Relaxed structures: Im-3m Mo(100) on I4/mmm MoSi2(001)

1 cell of Mo(100) on 1 of MoSi2(001), with [010] along [100]; the film is strained by +1.6% and +1.6% in the plane and −0.9% along its normal. The learned potential PET-MAD placed the film on the substrate, for up to three pairs of terminations. DFT then relaxed up to 6 Å on each side of the interface, with the rest of the substrate held and the rest of the film rigid, and the same atoms of each slab alone.

The interface (Mo11Si6), relaxed in r2SCAN+rVV10:
17
Lattice="3.1979 0 0 0 3.1979 0 0 0 35.84" pbc="T T F"
Si 1.601 1.596 6.734
Mo 0 3.196 7.974
Si 1.599 1.598 9.23
Si 0 0 10.534
Mo 1.599 1.599 11.805
Si 0 0 13.11
Si 1.599 1.599 14.451
Mo 0 0 15.723
Si 1.6 1.598 17.123
Mo 0.001 3.197 18.555
Mo 1.601 1.599 20.002
Mo 0.002 0 21.6
Mo 1.601 1.599 23.108
Mo 0.002 3.198 24.692
Mo 1.603 1.6 26.205
Mo 0.005 0.001 27.852
Mo 1.61 1.605 29.166

The strained slab of Im-3m Mo(100) alone (Mo8), relaxed in r2SCAN+rVV10:
8
Lattice="3.1979 0 0 0 3.1979 0 0 0 24" pbc="T T F"
Mo 0.008 0.004 6.741
Mo 1.603 1.6 8.083
Mo 0.004 0.002 9.701
Mo 1.601 1.6 11.206
Mo 0.002 0.001 12.792
Mo 1.603 1.602 14.306
Mo 0.005 0.003 15.952
Mo 1.61 1.607 17.267
